Relaxed crystal structures

ScTiPd2 (Fm-3m), relaxed in r2SCAN:
{"group": "Fm-3m", "cell": {"a": 6.453}, "sites": [["Pd", "8c", 0.25, 0.25, 0.25], ["Ti", "4a", 0, 0, 0], ["Sc", "4b", 0.5, 0.5, 0.5]]}

TiPd2Zn (Fm-3m), relaxed in r2SCAN:
{"group": "Fm-3m", "cell": {"a": 6.174}, "sites": [["Pd", "8c", 0.25, 0.25, 0.25], ["Ti", "4a", 0, 0, 0], ["Zn", "4b", 0.5, 0.5, 0.5]]}

LiTiPd2 (Fm-3m), relaxed in r2SCAN:
{"group": "Fm-3m", "cell": {"a": 6.126}, "sites": [["Pd", "8c", 0.25, 0.25, 0.25], ["Ti", "4a", 0, 0, 0], ["Li", "4b", 0.5, 0.5, 0.5]]}

HfTiPd2 (I4/mmm), relaxed in r2SCAN:
{"group": "I4/mmm", "cell": {"a": 4.156, "c": 7.741}, "sites": [["Hf", "2a", 0, 0, 0], ["Ti", "2b", 0, 0, 0.5], ["Pd", "4d", 0, 0.5, 0.25]]}

MgTiPd2 (Fm-3m), relaxed in r2SCAN:
{"group": "Fm-3m", "cell": {"a": 6.301}, "sites": [["Pd", "8c", 0.25, 0.25, 0.25], ["Ti", "4a", 0, 0, 0], ["Mg", "4b", 0.5, 0.5, 0.5]]}

TiPd2Be (Fm-3m), relaxed in r2SCAN:
{"group": "Fm-3m", "cell": {"a": 6.021}, "sites": [["Pd", "8c", 0.25, 0.25, 0.25], ["Ti", "4a", 0, 0, 0], ["Be", "4b", 0.5, 0.5, 0.5]]}
